Relaxed point defects in Zr4N2SrSb (Cmcm)

Each is one defect in a periodic cell, named by the atoms that it adds and removes. Nearby atoms may have rearranged, and its site needn't be the most stable one. Unless it was free, the lattice is the bulk crystal's, which may come from another functional.

One interstitial He atom (HeN16Sb8Sr8Zr32), relaxed in r2SCAN with the lattice free:
65
Lattice="9.1189 0 -0.0005 -4.56 0 9.0518 -2.2784 -15.6712 -22.6286" pbc="T T T"
Zr -2.28 -14.6 -19.234
Zr 2.283 -14.6 -19.235
N -2.279 -14.413 -16.971
Zr 0.001 -14.354 -16.972
N 2.281 -14.413 -16.973
Zr 4.56 -14.353 -16.972
Zr 2.281 -12.241 -16.975
Zr 6.84 -12.241 -16.969
N 0.001 -11.998 -16.972
N 4.56 -11.996 -16.972
Zr -2.281 -14.6 -14.708
Zr 2.282 -14.6 -14.709
Zr 0.006 -12.077 -14.714
Zr 4.556 -12.078 -14.714
N -2.279 -14.411 -12.446
N 2.28 -14.412 -12.446
Zr -4.559 -14.349 -12.444
Zr 0.001 -14.349 -12.447
Zr -2.279 -12.24 -12.446
Zr 2.28 -12.243 -12.446
N 0 -11.993 -12.447
N 4.561 -11.993 -12.445
Sr 0.01 -9.292 -12.446
Sr 4.551 -9.292 -12.446
Zr -4.564 -12.077 -10.177
Zr 0.005 -12.078 -10.178
Sb -2.279 -9.949 -10.157
Sb 2.28 -9.925 -10.183
Sr 0 -9.262 -7.92
Sr 4.56 -9.262 -7.92
Sb 0 -5.687 -7.92
Sb 4.56 -5.687 -7.92
Sb -2.279 -9.925 -5.657
Sb 2.28 -9.949 -5.683
Sr -2.28 -6.346 -5.654
Sr 2.28 -6.323 -5.666
He 2.28 -7.782 -3.394
Sb -0.022 -5.659 -3.394
Sb 4.582 -5.659 -3.394
Zr 2.28 -3.54 -3.394
Zr 6.839 -3.531 -3.395
Sr -2.28 -6.346 -1.135
Sr 2.28 -6.323 -1.123
N -2.28 -3.615 -1.128
N 2.28 -3.622 -1.13
Zr -0.002 -3.369 -1.129
Zr 4.562 -3.369 -1.128
Zr 2.28 -1.264 -1.131
Zr 6.839 -1.259 -1.13
N 0 -1.199 -1.132
N 4.559 -1.199 -1.132
Zr -2.28 -3.535 1.131
Zr 2.279 -3.535 1.132
Zr 0 -1.011 1.131
Zr 4.559 -1.011 1.131
N -2.28 -3.622 3.393
N 2.28 -3.615 3.391
Zr -4.562 -3.369 3.391
Zr 0.002 -3.369 3.392
Zr -2.28 -1.264 3.394
Zr 2.28 -1.259 3.393
N -0.001 -1.199 3.394
N 4.56 -1.199 3.394
Zr -0.002 -1.013 5.657
Zr 4.561 -1.013 5.657
